Relaxed structures: GaAs0.5625Sb0.4375/AlP on GaAs(110)

Each layer is strained to the substrate's lattice, and an alloy is one quasirandom cell.

A superlattice of the two layers (Al32As18Ga32P32Sb14), relaxed in r2SCAN:
128
Lattice="7.9917 0 0 0 11.302 0 0 0 32.1022" pbc="T T T"
Ga 0.094 0.095 1.042
As 5.997 4.241 1.03
Ga 0.005 5.667 1.036
Ga 3.994 5.655 1.014
As 1.998 9.885 1.035
Ga 3.909 0.089 1.082
As 1.997 4.237 1.059
Sb 5.999 9.874 1.071
As 0.035 1.498 3.044
Ga 5.987 2.825 3.021
As 3.957 7.019 3.048
Ga 2.006 8.479 3.036
As 3.962 1.482 3.11
Ga 2.006 2.923 3.135
As 0.039 7.021 3.091
Ga 5.986 8.35 3.158
Ga 0.003 0.184 5.086
Ga 0.112 5.683 5.141
Ga 3.891 5.72 5.104
Ga 3.987 0.265 5.25
As 2.02 4.221 5.22
Sb 5.979 4.224 5.218
Sb 2.016 9.931 5.216
Sb 5.971 9.938 5.211
Sb 0.015 1.456 7.37
As 3.954 1.493 7.413
Ga 2.064 3.001 7.384
Sb 0.04 7.028 7.381
Sb 3.96 7.037 7.366
Ga 6.001 8.563 7.383
Ga 5.9 2.918 7.492
Ga 1.996 8.669 7.496
Ga 3.903 0.147 9.511
As 2.011 4.231 9.533
As 5.977 4.24 9.541
Ga 0.103 0.074 9.583
Ga 0.006 5.599 9.565
Ga 3.988 5.623 9.565
As 2.02 9.942 9.556
Sb 5.981 9.922 9.569
As 0.033 1.508 11.541
Ga 5.984 2.812 11.509
Ga 2.013 8.468 11.513
As 3.963 1.487 11.569
Ga 2.01 2.914 11.609
As 0.037 7.026 11.558
As 3.958 7.024 11.551
Ga 5.98 8.35 11.64
Ga 7.991 0.179 13.56
Ga 0.104 5.704 13.612
Ga 3.896 5.733 13.6
Ga 3.993 0.249 13.688
As 2.017 4.229 13.704
Sb 5.98 4.23 13.698
Sb 2.013 9.924 13.694
Sb 5.976 9.922 13.718
Sb 0.006 1.419 15.843
As 3.974 1.447 15.855
Ga 2.068 2.973 15.862
Sb 0.019 7.037 15.853
Sb 3.978 7.043 15.858
Ga 5.905 2.915 15.969
Ga 5.997 8.626 15.97
Ga 1.994 8.661 15.986
P 2.013 4.197 17.913
P 5.972 9.916 17.939
Al 3.991 11.288 17.886
P 5.976 4.203 17.957
Al 0.003 5.504 17.986
Al 3.991 5.529 18.012
P 2.017 9.924 17.964
Al 0.002 11.198 17.995
P 3.998 1.391 19.806
P 7.989 1.392 19.838
Al 2.001 2.742 19.795
Al 5.99 2.747 19.826
P 3.996 7.047 19.834
P 7.99 7.046 19.805
Al 2.005 8.409 19.805
Al 5.985 8.415 19.794
P 1.996 4.216 21.684
P 5.996 4.219 21.707
Al 0.001 5.6 21.708
Al 3.996 5.591 21.72
P 1.996 9.86 21.705
P 5.996 9.861 21.695
Al 0 11.238 21.722
Al 3.996 11.233 21.698
P 0.001 1.391 23.611
P 3.996 1.389 23.595
Al 1.998 2.77 23.59
Al 5.995 2.768 23.603
P 0.002 7.039 23.609
P 3.996 7.038 23.613
Al 1.999 8.417 23.605
Al 5.994 8.415 23.592
P 2 4.21 25.494
P 5.994 4.212 25.502
Al 0.002 5.59 25.505
Al 3.996 5.59 25.507
P 1.999 9.867 25.499
P 5.994 9.869 25.479
Al 0.001 11.244 25.505
Al 3.997 11.246 25.5
P 0 1.384 27.406
P 3.999 1.383 27.409
Al 1.999 2.757 27.389
Al 5.995 2.763 27.397
P 0 7.042 27.402
P 3.998 7.042 27.401
Al 2 8.419 27.395
Al 5.994 8.423 27.37
P 2 4.213 29.275
P 5.995 4.214 29.288
Al 0.009 5.576 29.292
Al 3.99 5.576 29.289
P 2 9.87 29.291
P 5.995 9.869 29.26
Al 0.004 11.24 29.309
Al 3.995 11.242 29.32
Al 5.996 8.327 31.067
P 0.015 1.424 31.18
P 3.983 1.421 31.206
Al 1.998 2.776 31.169
Al 5.996 2.758 31.175
P 0.018 7.026 31.179
P 3.981 7.026 31.171
Al 2 8.405 31.163
